Relaxed structures from a DFT study of an adlayer of atomic Cl on Mo(111)

They can include metastable forms and reference structures, such as a clean host or a free molecule. Learned potentials proposed many of the starting structures, and made any amorphous part.

A slab (Cl11Mo84), relaxed in rev-vdW-DF2 with the first 42 atoms held:
95
Lattice="11.7814 0 0 -5.8907 10.203 0 0 0 25" pbc="T T F"
Mo 9.257 0.486 6
Mo 1.683 1.943 6
Mo 5.891 3.401 6
Mo -1.683 4.859 6
Mo 2.525 6.316 6
Mo 6.732 7.774 6
Mo -0.841 9.231 6
Mo 6.732 0.972 6.909
Mo -0.841 2.429 6.909
Mo 3.366 3.887 6.909
Mo 7.574 5.344 6.909
Mo 0 6.802 6.909
Mo 4.208 8.26 6.909
Mo -3.366 9.717 6.909
Mo 0 0 7.818
Mo 4.208 1.458 7.818
Mo 8.415 2.915 7.818
Mo 0.842 4.373 7.818
Mo 5.049 5.83 7.818
Mo -2.525 7.288 7.818
Mo 1.683 8.745 7.818
Mo 9.257 0.486 8.727
Mo 1.683 1.943 8.727
Mo 5.891 3.401 8.727
Mo -1.683 4.859 8.727
Mo 2.525 6.316 8.727
Mo 6.732 7.774 8.727
Mo -0.841 9.231 8.727
Mo 6.732 0.972 9.636
Mo -0.841 2.429 9.636
Mo 3.366 3.887 9.636
Mo 7.574 5.344 9.636
Mo 0 6.802 9.636
Mo 4.208 8.26 9.636
Mo -3.366 9.717 9.636
Mo 0 0 10.545
Mo 4.208 1.458 10.545
Mo 8.415 2.915 10.545
Mo 0.842 4.373 10.545
Mo 5.049 5.83 10.545
Mo -2.525 7.288 10.545
Mo 1.683 8.745 10.545
Mo -0.841 9.23 11.445
Mo 9.266 0.476 11.465
Mo 1.682 1.938 11.468
Mo 5.883 3.413 11.466
Mo -1.679 4.854 11.454
Mo 2.539 6.326 11.462
Mo 6.714 7.777 11.475
Mo 6.738 0.974 12.31
Mo -0.832 2.432 12.343
Mo 0.021 6.781 12.336
Mo -3.383 9.706 12.348
Mo 3.352 3.911 12.38
Mo 7.579 5.357 12.353
Mo 4.221 8.245 12.41
Mo 4.189 1.469 13.305
Mo 8.424 2.922 13.299
Mo 0.859 4.382 13.282
Mo 5.038 5.833 13.318
Mo -2.534 7.278 13.256
Mo 1.691 8.727 13.315
Mo 5.891 10.186 13.348
Mo 9.269 0.465 14.141
Mo 5.853 3.407 14.14
Mo -0.871 9.197 14.1
Mo 1.681 1.996 14.183
Mo -1.672 4.862 14.192
Mo 2.549 6.341 14.328
Mo 6.739 7.759 14.327
Mo 6.725 0.988 14.956
Mo 7.683 5.305 15.047
Mo -0.08 6.808 15.036
Mo -3.296 9.702 15.028
Mo -0.839 2.466 15.056
Mo 3.369 3.791 15.243
Mo 4.111 8.413 15.283
Mo 0.053 0.144 15.828
Mo 4.238 1.342 15.837
Mo 8.38 2.854 15.798
Mo 5.181 5.773 15.76
Mo 1.525 8.846 15.835
Mo 0.743 4.357 15.884
Mo -2.49 7.278 15.897
Cl 2.901 5.761 16.779
Cl 5.999 7.879 16.856
Cl 6.259 0.629 17.349
Cl 10.171 1.777 17.321
Cl 7.009 4.471 17.302
Cl 2.124 0.234 17.353
Cl 0.142 7.486 17.38
Cl 3.886 3.016 17.562
Cl 3.211 8.849 17.594
Cl 0.339 4.12 18.13
Cl -2.974 7.079 18.142

A slab (Cl11Mo84), relaxed in rev-vdW-DF2 with the first 42 atoms held:
95
Lattice="11.7814 0 0 -5.8907 10.203 0 0 0 25" pbc="T T F"
Mo 9.257 0.486 6
Mo 1.683 1.943 6
Mo 5.891 3.401 6
Mo -1.683 4.859 6
Mo 2.525 6.316 6
Mo 6.732 7.774 6
Mo -0.841 9.231 6
Mo 6.732 0.972 6.909
Mo -0.841 2.429 6.909
Mo 3.366 3.887 6.909
Mo 7.574 5.344 6.909
Mo 0 6.802 6.909
Mo 4.208 8.26 6.909
Mo -3.366 9.717 6.909
Mo 0 0 7.818
Mo 4.208 1.458 7.818
Mo 8.415 2.915 7.818
Mo 0.842 4.373 7.818
Mo 5.049 5.83 7.818
Mo -2.525 7.288 7.818
Mo 1.683 8.745 7.818
Mo 9.257 0.486 8.727
Mo 1.683 1.943 8.727
Mo 5.891 3.401 8.727
Mo -1.683 4.859 8.727
Mo 2.525 6.316 8.727
Mo 6.732 7.774 8.727
Mo -0.841 9.231 8.727
Mo 6.732 0.972 9.636
Mo -0.841 2.429 9.636
Mo 3.366 3.887 9.636
Mo 7.574 5.344 9.636
Mo 0 6.802 9.636
Mo 4.208 8.26 9.636
Mo -3.366 9.717 9.636
Mo 0 0 10.545
Mo 4.208 1.458 10.545
Mo 8.415 2.915 10.545
Mo 0.842 4.373 10.545
Mo 5.049 5.83 10.545
Mo -2.525 7.288 10.545
Mo 1.683 8.745 10.545
Mo 9.248 0.498 11.446
Mo 1.686 1.945 11.466
Mo 5.891 3.406 11.469
Mo -1.694 4.863 11.475
Mo 2.53 6.309 11.467
Mo 6.737 7.753 11.474
Mo -0.851 9.23 11.463
Mo 6.719 0.994 12.328
Mo -0.838 2.443 12.323
Mo -0.004 6.783 12.348
Mo 4.212 8.246 12.309
Mo -3.384 9.704 12.332
Mo 3.391 3.876 12.413
Mo 7.566 5.324 12.414
Mo 4.192 1.481 13.329
Mo 0.87 4.374 13.291
Mo 5.051 5.796 13.295
Mo 1.674 8.722 13.29
Mo 5.883 10.199 13.286
Mo 8.402 2.939 13.351
Mo -2.532 7.264 13.357
Mo 9.256 0.467 14.069
Mo -0.836 9.242 14.117
Mo 1.671 1.966 14.156
Mo -1.68 4.864 14.21
Mo 2.529 6.28 14.187
Mo 6.726 7.716 14.187
Mo 5.901 3.437 14.375
Mo 6.754 0.875 14.985
Mo -0.83 2.428 15.005
Mo 4.189 8.295 14.966
Mo -3.444 9.701 14.976
Mo 0.012 6.821 15.051
Mo 3.285 3.881 15.363
Mo 7.768 5.336 15.366
Mo 4.105 1.341 15.806
Mo 8.501 2.699 15.849
Mo 5.093 5.854 15.76
Mo 1.7 8.812 15.836
Mo 5.753 10.175 15.812
Mo 0.718 4.384 15.902
Mo -2.408 7.441 15.874
Cl 5.327 3.5 16.879
Cl 3.046 5.647 17.214
Cl 6.882 6.978 17.196
Cl 10.61 1.714 17.327
Cl 2.364 2.484 17.291
Cl -2.715 9.587 17.338
Cl 7.243 0.833 17.382
Cl 0.017 7.698 17.37
Cl 3.975 8.752 17.356
Cl 8.385 4.381 17.581
Cl -0.072 4.623 18.076

A slab (Cl11Mo84), relaxed in rev-vdW-DF2 with the first 42 atoms held:
95
Lattice="11.7814 0 0 -5.8907 10.203 0 0 0 25" pbc="T T F"
Mo 9.257 0.486 6
Mo 1.683 1.943 6
Mo 5.891 3.401 6
Mo -1.683 4.859 6
Mo 2.525 6.316 6
Mo 6.732 7.774 6
Mo -0.841 9.231 6
Mo 6.732 0.972 6.909
Mo -0.841 2.429 6.909
Mo 3.366 3.887 6.909
Mo 7.574 5.344 6.909
Mo 0 6.802 6.909
Mo 4.208 8.26 6.909
Mo -3.366 9.717 6.909
Mo 0 0 7.818
Mo 4.208 1.458 7.818
Mo 8.415 2.915 7.818
Mo 0.842 4.373 7.818
Mo 5.049 5.83 7.818
Mo -2.525 7.288 7.818
Mo 1.683 8.745 7.818
Mo 9.257 0.486 8.727
Mo 1.683 1.943 8.727
Mo 5.891 3.401 8.727
Mo -1.683 4.859 8.727
Mo 2.525 6.316 8.727
Mo 6.732 7.774 8.727
Mo -0.841 9.231 8.727
Mo 6.732 0.972 9.636
Mo -0.841 2.429 9.636
Mo 3.366 3.887 9.636
Mo 7.574 5.344 9.636
Mo 0 6.802 9.636
Mo 4.208 8.26 9.636
Mo -3.366 9.717 9.636
Mo 0 0 10.545
Mo 4.208 1.458 10.545
Mo 8.415 2.915 10.545
Mo 0.842 4.373 10.545
Mo 5.049 5.83 10.545
Mo -2.525 7.288 10.545
Mo 1.683 8.745 10.545
Mo 9.251 0.486 11.463
Mo 1.685 1.942 11.458
Mo 5.887 3.395 11.465
Mo -1.689 4.857 11.451
Mo 2.52 6.313 11.458
Mo 6.744 7.777 11.464
Mo -0.853 9.237 11.47
Mo -0.831 2.409 12.327
Mo 7.551 5.348 12.343
Mo -0.003 6.817 12.311
Mo 4.225 8.257 12.348
Mo 6.714 0.977 12.358
Mo 3.374 3.874 12.367
Mo -3.378 9.733 12.396
Mo 4.18 1.46 13.307
Mo 8.39 2.909 13.318
Mo 0.855 4.354 13.307
Mo 5.047 5.83 13.271
Mo -2.541 7.298 13.324
Mo 1.68 8.758 13.301
Mo -5.878 10.188 13.284
Mo -1.7 4.851 14.066
Mo 2.534 6.317 14.134
Mo 9.268 0.463 14.155
Mo 5.859 3.415 14.225
Mo 6.72 7.782 14.229
Mo -0.887 9.279 14.207
Mo 1.68 1.936 14.305
Mo -0.913 2.439 14.996
Mo 7.545 5.335 15.046
Mo 0.013 6.794 14.956
Mo 6.725 1.006 15.073
Mo 3.376 3.991 15.116
Mo 4.184 8.242 15.088
Mo -3.335 9.594 15.277
Mo 8.501 2.935 15.844
Mo 0.725 4.435 15.819
Mo -2.446 7.108 15.849
Mo 1.651 8.782 15.793
Mo 4.331 1.548 15.914
Mo 5.059 5.828 15.923
Mo 5.755 10.146 15.886
Cl 1.897 1.288 16.718
Cl 7.792 0.864 17.305
Cl 8.424 5.08 17.325
Cl 3.189 7.731 17.332
Cl -0.819 3.062 17.362
Cl 2.552 4.293 17.433
Cl -0.254 6.609 17.367
Cl -3.062 8.675 17.587
Cl 4.864 1.809 18.124
Cl 5.301 9.898 18.122
Cl 5.524 5.681 18.16

A slab (Cl14Mo84), relaxed in rev-vdW-DF2 with the first 42 atoms held:
98
Lattice="11.7814 0 0 -5.8907 10.203 0 0 0 25" pbc="T T F"
Mo 9.257 0.486 6
Mo 1.683 1.943 6
Mo 5.891 3.401 6
Mo -1.683 4.859 6
Mo 2.525 6.316 6
Mo 6.732 7.774 6
Mo -0.841 9.231 6
Mo 6.732 0.972 6.909
Mo -0.841 2.429 6.909
Mo 3.366 3.887 6.909
Mo 7.574 5.344 6.909
Mo 0 6.802 6.909
Mo 4.208 8.26 6.909
Mo -3.366 9.717 6.909
Mo 0 0 7.818
Mo 4.208 1.458 7.818
Mo 8.415 2.915 7.818
Mo 0.842 4.373 7.818
Mo 5.049 5.83 7.818
Mo -2.525 7.288 7.818
Mo 1.683 8.745 7.818
Mo 9.257 0.486 8.727
Mo 1.683 1.943 8.727
Mo 5.891 3.401 8.727
Mo -1.683 4.859 8.727
Mo 2.525 6.316 8.727
Mo 6.732 7.774 8.727
Mo -0.841 9.231 8.727
Mo 6.732 0.972 9.636
Mo -0.841 2.429 9.636
Mo 3.366 3.887 9.636
Mo 7.574 5.344 9.636
Mo 0 6.802 9.636
Mo 4.208 8.26 9.636
Mo -3.366 9.717 9.636
Mo 0 0 10.545
Mo 4.208 1.458 10.545
Mo 8.415 2.915 10.545
Mo 0.842 4.373 10.545
Mo 5.049 5.83 10.545
Mo -2.525 7.288 10.545
Mo 1.683 8.745 10.545
Mo 9.254 0.492 11.464
Mo 1.685 1.946 11.459
Mo 5.883 3.384 11.458
Mo -1.691 4.841 11.453
Mo 2.533 6.307 11.451
Mo 6.737 7.785 11.462
Mo -0.848 9.256 11.456
Mo 7.55 5.326 12.336
Mo 0 6.807 12.277
Mo 4.22 8.277 12.347
Mo 6.731 0.986 12.39
Mo -0.849 2.388 12.392
Mo 3.38 3.856 12.372
Mo -3.374 9.742 12.388
Mo 8.417 2.895 13.32
Mo 0.833 4.335 13.288
Mo 5.06 5.818 13.268
Mo -2.552 7.296 13.26
Mo 1.694 8.776 13.283
Mo -5.89 10.202 13.305
Mo 4.188 1.475 13.386
Mo -1.703 4.809 14.1
Mo 2.566 6.285 14.091
Mo -0.875 9.264 14.144
Mo 5.923 3.434 14.225
Mo 6.72 7.777 14.19
Mo 9.226 0.488 14.299
Mo 1.627 1.943 14.27
Mo 0.005 6.795 14.861
Mo 6.631 0.919 15.13
Mo 3.316 4.001 15.122
Mo 7.578 5.399 15.053
Mo 4.192 8.161 15.077
Mo -0.894 2.535 15.23
Mo -3.319 9.636 15.166
Mo 0.81 4.537 15.821
Mo -2.407 7.205 15.76
Mo 1.598 8.609 15.78
Mo 8.369 3.095 15.945
Mo 5.079 5.904 15.91
Mo 5.895 10.038 15.897
Cl 5.107 2.954 16.503
Mo 4.467 0.635 16.648
Cl 2.138 1.448 16.641
Cl 9.71 0.892 16.702
Cl -3.127 5.475 17.299
Cl 0.073 6.779 17.299
Cl 2.647 4.607 17.435
Cl 3.307 7.991 17.383
Cl -0.415 3.332 17.544
Cl -2.597 8.856 17.54
Cl 0.761 10.149 17.481
Cl 5.686 5.89 18.12
Cl 6.125 9.355 18.11
Cl 7.722 2.772 18.207
Cl 4.25 1.273 18.95

A slab (Cl14Mo84), relaxed in rev-vdW-DF2 with the first 42 atoms held:
98
Lattice="11.7814 0 0 -5.8907 10.203 0 0 0 25" pbc="T T F"
Mo 9.257 0.486 6
Mo 1.683 1.943 6
Mo 5.891 3.401 6
Mo -1.683 4.859 6
Mo 2.525 6.316 6
Mo 6.732 7.774 6
Mo -0.841 9.231 6
Mo 6.732 0.972 6.909
Mo -0.841 2.429 6.909
Mo 3.366 3.887 6.909
Mo 7.574 5.344 6.909
Mo 0 6.802 6.909
Mo 4.208 8.26 6.909
Mo -3.366 9.717 6.909
Mo 0 0 7.818
Mo 4.208 1.458 7.818
Mo 8.415 2.915 7.818
Mo 0.842 4.373 7.818
Mo 5.049 5.83 7.818
Mo -2.525 7.288 7.818
Mo 1.683 8.745 7.818
Mo 9.257 0.486 8.727
Mo 1.683 1.943 8.727
Mo 5.891 3.401 8.727
Mo -1.683 4.859 8.727
Mo 2.525 6.316 8.727
Mo 6.732 7.774 8.727
Mo -0.841 9.231 8.727
Mo 6.732 0.972 9.636
Mo -0.841 2.429 9.636
Mo 3.366 3.887 9.636
Mo 7.574 5.344 9.636
Mo 0 6.802 9.636
Mo 4.208 8.26 9.636
Mo -3.366 9.717 9.636
Mo 0 0 10.545
Mo 4.208 1.458 10.545
Mo 8.415 2.915 10.545
Mo 0.842 4.373 10.545
Mo 5.049 5.83 10.545
Mo -2.525 7.288 10.545
Mo 1.683 8.745 10.545
Mo 9.246 0.5 11.474
Mo 1.664 1.949 11.457
Mo 5.893 3.383 11.459
Mo -1.688 4.848 11.468
Mo 2.517 6.308 11.452
Mo 6.733 7.779 11.459
Mo -0.831 9.24 11.454
Mo 3.374 3.86 12.347
Mo 7.56 5.33 12.346
Mo -0.003 6.813 12.315
Mo 4.205 8.275 12.326
Mo 6.752 0.979 12.406
Mo -0.858 2.41 12.4
Mo -3.355 9.729 12.364
Mo 11.765 0.01 13.258
Mo 4.181 1.463 13.303
Mo 8.409 2.911 13.339
Mo 0.825 4.351 13.312
Mo 5.058 5.803 13.253
Mo -2.536 7.292 13.263
Mo 1.688 8.77 13.308
Mo 2.566 6.282 14.089
Mo 6.728 7.773 14.147
Mo 1.632 1.954 14.242
Mo 5.911 3.404 14.195
Mo -1.696 4.868 14.151
Mo -0.847 9.267 14.151
Mo 9.213 0.535 14.344
Mo -0.022 6.811 14.968
Mo 4.194 8.165 14.984
Mo 3.359 3.961 15.085
Mo 7.545 5.384 15.059
Mo -3.332 9.637 15.054
Mo 6.604 0.886 15.194
Mo -0.894 2.587 15.272
Mo 5.901 10.15 15.718
Mo 0.884 4.527 15.845
Mo 1.698 8.581 15.827
Mo 8.353 3.091 15.947
Mo 5.059 5.859 15.89
Mo -2.453 7.371 15.908
Cl 5.067 2.486 16.411
Cl 2.15 1.243 16.66
Cl 9.829 0.854 16.802
Mo 4.439 0.088 16.868
Cl -4.798 8.561 17.221
Cl -3.118 5.477 17.26
Cl 0.654 6.658 17.311
Cl 2.747 4.278 17.434
Cl 3.607 7.971 17.356
Cl -0.445 3.425 17.565
Cl 0.902 10.089 17.562
Cl 5.657 5.499 18.092
Cl -1.83 8.293 18.114
Cl 7.732 2.773 18.202
Cl 4.225 1.121 19.013

A slab (Cl14Mo84), relaxed in rev-vdW-DF2 with the first 42 atoms held:
98
Lattice="11.7814 0 0 -5.8907 10.203 0 0 0 25" pbc="T T F"
Mo 9.257 0.486 6
Mo 1.683 1.943 6
Mo 5.891 3.401 6
Mo -1.683 4.859 6
Mo 2.525 6.316 6
Mo 6.732 7.774 6
Mo -0.841 9.231 6
Mo 6.732 0.972 6.909
Mo -0.841 2.429 6.909
Mo 3.366 3.887 6.909
Mo 7.574 5.344 6.909
Mo 0 6.802 6.909
Mo 4.208 8.26 6.909
Mo -3.366 9.717 6.909
Mo 0 0 7.818
Mo 4.208 1.458 7.818
Mo 8.415 2.915 7.818
Mo 0.842 4.373 7.818
Mo 5.049 5.83 7.818
Mo -2.525 7.288 7.818
Mo 1.683 8.745 7.818
Mo 9.257 0.486 8.727
Mo 1.683 1.943 8.727
Mo 5.891 3.401 8.727
Mo -1.683 4.859 8.727
Mo 2.525 6.316 8.727
Mo 6.732 7.774 8.727
Mo -0.841 9.231 8.727
Mo 6.732 0.972 9.636
Mo -0.841 2.429 9.636
Mo 3.366 3.887 9.636
Mo 7.574 5.344 9.636
Mo 0 6.802 9.636
Mo 4.208 8.26 9.636
Mo -3.366 9.717 9.636
Mo 0 0 10.545
Mo 4.208 1.458 10.545
Mo 8.415 2.915 10.545
Mo 0.842 4.373 10.545
Mo 5.049 5.83 10.545
Mo -2.525 7.288 10.545
Mo 1.683 8.745 10.545
Mo -1.692 4.854 11.442
Mo 9.251 0.484 11.464
Mo 1.692 1.944 11.464
Mo 5.873 3.389 11.46
Mo 2.544 6.311 11.46
Mo 6.735 7.779 11.457
Mo -0.847 9.251 11.459
Mo -0.837 2.408 12.331
Mo 7.547 5.34 12.339
Mo 0.015 6.811 12.278
Mo 6.719 0.985 12.386
Mo 3.384 3.862 12.382
Mo 4.24 8.267 12.38
Mo -3.38 9.73 12.404
Mo 8.39 2.893 13.28
Mo 0.855 4.364 13.274
Mo 5.063 5.822 13.301
Mo -2.547 7.289 13.274
Mo 1.718 8.779 13.285
Mo 5.874 10.196 13.29
Mo 4.184 1.465 13.399
Mo -1.707 4.832 14.072
Mo 2.589 6.291 14.129
Mo -0.851 9.26 14.14
Mo 9.257 0.501 14.227
Mo 5.924 3.433 14.22
Mo 1.645 1.971 14.256
Mo 6.742 7.781 14.281
Mo 0.009 6.804 14.87
Mo -0.908 2.513 15.041
Mo 7.647 5.302 15.054
Mo -3.284 9.674 15.122
Mo 6.721 0.945 15.157
Mo 3.318 3.982 15.167
Mo 4.142 8.254 15.208
Mo 0.735 4.514 15.797
Mo -2.385 7.197 15.787
Mo 1.621 8.664 15.781
Mo 11.648 0.087 15.866
Mo 8.496 2.966 15.925
Mo 5.084 5.827 15.911
Cl 5.146 2.841 16.482
Mo 4.428 0.569 16.646
Cl 2.066 1.384 16.643
Cl 6.191 7.968 16.726
Cl -0.798 3.39 17.338
Cl -0.11 6.714 17.302
Cl 8.422 5.612 17.364
Cl 2.46 4.354 17.471
Cl 3.145 7.866 17.476
Cl 0.711 10.105 17.494
Cl -2.677 8.841 17.592
Cl 10.863 0.376 18.047
Cl 7.954 2.538 18.144
Cl 5.356 5.35 18.197
Cl 4.226 1.259 18.941

A slab (Cl14Mo84), relaxed in rev-vdW-DF2 with the first 42 atoms held:
98
Lattice="11.7814 0 0 -5.8907 10.203 0 0 0 25" pbc="T T F"
Mo 9.257 0.486 6
Mo 1.683 1.943 6
Mo 5.891 3.401 6
Mo -1.683 4.859 6
Mo 2.525 6.316 6
Mo 6.732 7.774 6
Mo -0.841 9.231 6
Mo 6.732 0.972 6.909
Mo -0.841 2.429 6.909
Mo 3.366 3.887 6.909
Mo 7.574 5.344 6.909
Mo 0 6.802 6.909
Mo 4.208 8.26 6.909
Mo -3.366 9.717 6.909
Mo 0 0 7.818
Mo 4.208 1.458 7.818
Mo 8.415 2.915 7.818
Mo 0.842 4.373 7.818
Mo 5.049 5.83 7.818
Mo -2.525 7.288 7.818
Mo 1.683 8.745 7.818
Mo 9.257 0.486 8.727
Mo 1.683 1.943 8.727
Mo 5.891 3.401 8.727
Mo -1.683 4.859 8.727
Mo 2.525 6.316 8.727
Mo 6.732 7.774 8.727
Mo -0.841 9.231 8.727
Mo 6.732 0.972 9.636
Mo -0.841 2.429 9.636
Mo 3.366 3.887 9.636
Mo 7.574 5.344 9.636
Mo 0 6.802 9.636
Mo 4.208 8.26 9.636
Mo -3.366 9.717 9.636
Mo 0 0 10.545
Mo 4.208 1.458 10.545
Mo 8.415 2.915 10.545
Mo 0.842 4.373 10.545
Mo 5.049 5.83 10.545
Mo -2.525 7.288 10.545
Mo 1.683 8.745 10.545
Mo 2.53 6.31 11.449
Mo 9.239 0.491 11.466
Mo 1.678 1.95 11.458
Mo 5.889 3.391 11.464
Mo -1.69 4.854 11.46
Mo 6.733 7.773 11.465
Mo -0.844 9.239 11.46
Mo 0 6.812 12.305
Mo 4.219 8.278 12.333
Mo 6.722 0.977 12.39
Mo -0.843 2.413 12.355
Mo 3.382 3.864 12.351
Mo 7.553 5.342 12.36
Mo -3.38 9.718 12.387
Mo 11.765 0.017 13.269
Mo 4.174 1.463 13.32
Mo 8.399 2.9 13.3
Mo 0.846 4.355 13.291
Mo 5.061 5.817 13.284
Mo -2.539 7.293 13.274
Mo 1.681 8.762 13.297
Mo -1.704 4.863 14.123
Mo 2.562 6.283 14.08
Mo -0.859 9.267 14.147
Mo 9.226 0.522 14.222
Mo 1.658 1.949 14.232
Mo 5.929 3.404 14.208
Mo 6.708 7.764 14.271
Mo -0.012 6.783 14.95
Mo 4.154 8.283 15.003
Mo -0.902 2.51 15.095
Mo 3.363 3.974 15.106
Mo 7.594 5.302 15.06
Mo -3.369 9.666 15.056
Mo 6.717 0.886 15.2
Mo 0.855 4.492 15.821
Mo 1.7 8.553 15.825
Mo 11.563 0.056 15.875
Mo 8.469 2.969 15.939
Mo 5.007 5.88 15.872
Mo -2.405 7.322 15.884
Cl 5.141 2.478 16.416
Cl 2.221 1.221 16.688
Mo 4.464 0.089 16.841
Cl -4.709 8.355 16.818
Cl -3.078 5.457 17.268
Cl 0.578 6.621 17.31
Cl 3.619 7.644 17.297
Cl -0.563 3.313 17.401
Cl 2.684 4.202 17.448
Cl 0.939 10.059 17.555
Cl 10.751 0.267 18.033
Cl 5.699 5.321 18.034
Cl -1.874 8.324 18.101
Cl 8.04 2.558 18.176
Cl 4.327 1.122 19.004

A slab (Cl15Mo84), relaxed in rev-vdW-DF2 with the first 42 atoms held:
99
Lattice="11.7814 0 0 -5.8907 10.203 0 0 0 25" pbc="T T F"
Mo 9.257 0.486 6
Mo 1.683 1.943 6
Mo 5.891 3.401 6
Mo -1.683 4.859 6
Mo 2.525 6.316 6
Mo 6.732 7.774 6
Mo -0.841 9.231 6
Mo 6.732 0.972 6.909
Mo -0.841 2.429 6.909
Mo 3.366 3.887 6.909
Mo 7.574 5.344 6.909
Mo 0 6.802 6.909
Mo 4.208 8.26 6.909
Mo -3.366 9.717 6.909
Mo 0 0 7.818
Mo 4.208 1.458 7.818
Mo 8.415 2.915 7.818
Mo 0.842 4.373 7.818
Mo 5.049 5.83 7.818
Mo -2.525 7.288 7.818
Mo 1.683 8.745 7.818
Mo 9.257 0.486 8.727
Mo 1.683 1.943 8.727
Mo 5.891 3.401 8.727
Mo -1.683 4.859 8.727
Mo 2.525 6.316 8.727
Mo 6.732 7.774 8.727
Mo -0.841 9.231 8.727
Mo 6.732 0.972 9.636
Mo -0.841 2.429 9.636
Mo 3.366 3.887 9.636
Mo 7.574 5.344 9.636
Mo 0 6.802 9.636
Mo 4.208 8.26 9.636
Mo -3.366 9.717 9.636
Mo 0 0 10.545
Mo 4.208 1.458 10.545
Mo 8.415 2.915 10.545
Mo 0.842 4.373 10.545
Mo 5.049 5.83 10.545
Mo -2.525 7.288 10.545
Mo 1.683 8.745 10.545
Mo 9.24 0.478 11.454
Mo 1.693 1.936 11.452
Mo 5.892 3.401 11.459
Mo -1.683 4.874 11.462
Mo 2.525 6.317 11.458
Mo 6.726 7.766 11.46
Mo -0.829 9.229 11.452
Mo -0.846 2.429 12.275
Mo -3.355 9.689 12.343
Mo 6.713 0.976 12.383
Mo 3.406 3.883 12.377
Mo 7.551 5.364 12.395
Mo 0.015 6.827 12.376
Mo 4.203 8.232 12.38
Mo 4.211 1.462 13.298
Mo 8.38 2.937 13.295
Mo 0.869 4.377 13.28
Mo 5.048 5.814 13.307
Mo -2.521 7.291 13.299
Mo 5.885 10.166 13.268
Mo 1.665 8.737 13.357
Mo 9.229 0.465 14.123
Mo 1.723 1.935 14.1
Mo -1.679 4.922 14.116
Mo 2.561 6.224 14.191
Mo -0.89 9.246 14.198
Mo 5.904 3.411 14.295
Mo 6.701 7.781 14.276
Mo -0.848 2.425 14.865
Mo 6.795 0.936 15.103
Mo 4.113 8.348 15.117
Mo -3.383 9.763 15.059
Mo 3.262 3.755 15.237
Mo 7.71 5.343 15.228
Mo 0.012 6.757 15.164
Mo -0.042 0.138 15.768
Mo 8.562 2.905 15.806
Mo 0.706 4.233 15.806
Mo 4.118 1.324 15.948
Mo 5.09 5.809 15.892
Mo -2.454 7.317 15.955
Cl 2.313 7.001 16.497
Cl -0.108 8.877 16.496
Mo 2.234 9.418 16.622
Cl 5.302 3.533 16.685
Cl 6.876 7.261 16.679
Cl 1.776 0.188 17.345
Cl -0.9 2.367 17.302
Cl -0.358 5.709 17.416
Cl 7.619 1.422 17.489
Cl 2.305 3.66 17.523
Cl 8.22 4.58 17.547
Cl 4.527 9.228 17.505
Cl 4.586 0.983 18.239
Cl 4.579 6.02 18.265
Cl -2.409 7.863 18.256
Cl 1.775 8.87 18.919

A slab (Cl15Mo84), relaxed in rev-vdW-DF2 with the first 42 atoms held:
99
Lattice="11.7814 0 0 -5.8907 10.203 0 0 0 25" pbc="T T F"
Mo 9.257 0.486 6
Mo 1.683 1.943 6
Mo 5.891 3.401 6
Mo -1.683 4.859 6
Mo 2.525 6.316 6
Mo 6.732 7.774 6
Mo -0.841 9.231 6
Mo 6.732 0.972 6.909
Mo -0.841 2.429 6.909
Mo 3.366 3.887 6.909
Mo 7.574 5.344 6.909
Mo 0 6.802 6.909
Mo 4.208 8.26 6.909
Mo -3.366 9.717 6.909
Mo 0 0 7.818
Mo 4.208 1.458 7.818
Mo 8.415 2.915 7.818
Mo 0.842 4.373 7.818
Mo 5.049 5.83 7.818
Mo -2.525 7.288 7.818
Mo 1.683 8.745 7.818
Mo 9.257 0.486 8.727
Mo 1.683 1.943 8.727
Mo 5.891 3.401 8.727
Mo -1.683 4.859 8.727
Mo 2.525 6.316 8.727
Mo 6.732 7.774 8.727
Mo -0.841 9.231 8.727
Mo 6.732 0.972 9.636
Mo -0.841 2.429 9.636
Mo 3.366 3.887 9.636
Mo 7.574 5.344 9.636
Mo 0 6.802 9.636
Mo 4.208 8.26 9.636
Mo -3.366 9.717 9.636
Mo 0 0 10.545
Mo 4.208 1.458 10.545
Mo 8.415 2.915 10.545
Mo 0.842 4.373 10.545
Mo 5.049 5.83 10.545
Mo -2.525 7.288 10.545
Mo 1.683 8.745 10.545
Mo 9.255 0.488 11.454
Mo 1.684 1.945 11.464
Mo 5.896 3.403 11.458
Mo -1.697 4.852 11.458
Mo 2.534 6.309 11.463
Mo 6.742 7.779 11.466
Mo -0.837 9.241 11.451
Mo -0.848 2.405 12.346
Mo 7.54 5.348 12.348
Mo -0.001 6.804 12.301
Mo 6.752 0.979 12.377
Mo 3.381 3.878 12.364
Mo 4.234 8.261 12.39
Mo -3.367 9.719 12.38
Mo 0.012 0 13.284
Mo 4.21 1.493 13.297
Mo 8.399 2.913 13.336
Mo 0.824 4.352 13.291
Mo 5.042 5.825 13.285
Mo -2.54 7.294 13.287
Mo 1.707 8.744 13.279
Mo -1.733 4.819 14.118
Mo 2.553 6.305 14.144
Mo -0.835 9.273 14.125
Mo 9.31 0.433 14.225
Mo 1.644 1.935 14.173
Mo 5.878 3.425 14.226
Mo 6.753 7.803 14.279
Mo 0.013 6.817 14.934
Mo 6.767 0.919 15.019
Mo 7.596 5.326 15.027
Mo -0.882 2.492 15.075
Mo 3.278 3.959 15.129
Mo -3.206 9.743 15.137
Mo 4.178 8.173 15.174
Mo 0.011 0.04 15.839
Mo 0.68 4.47 15.821
Mo -2.408 7.201 15.8
Mo 5.005 5.725 15.898
Mo 1.536 8.664 15.901
Cl 2.903 1.71 16.382
Mo 8.558 3.249 16.434
Cl 8.748 0.81 16.637
Cl 5.996 2.577 16.602
Cl 6.157 7.945 16.744
Mo 4.925 0.311 16.83
Cl 8.337 5.559 17.35
Cl -0.318 6.415 17.315
Cl -0.925 3.32 17.369
Cl 3.182 7.743 17.42
Cl 2.417 4.426 17.475
Cl -2.735 8.908 17.547
Cl 0.255 0.591 18.097
Cl 5.342 5.155 18.145
Cl 0.6 9.301 18.112
Cl 8.17 2.844 18.788
Cl 4.397 1.266 18.966
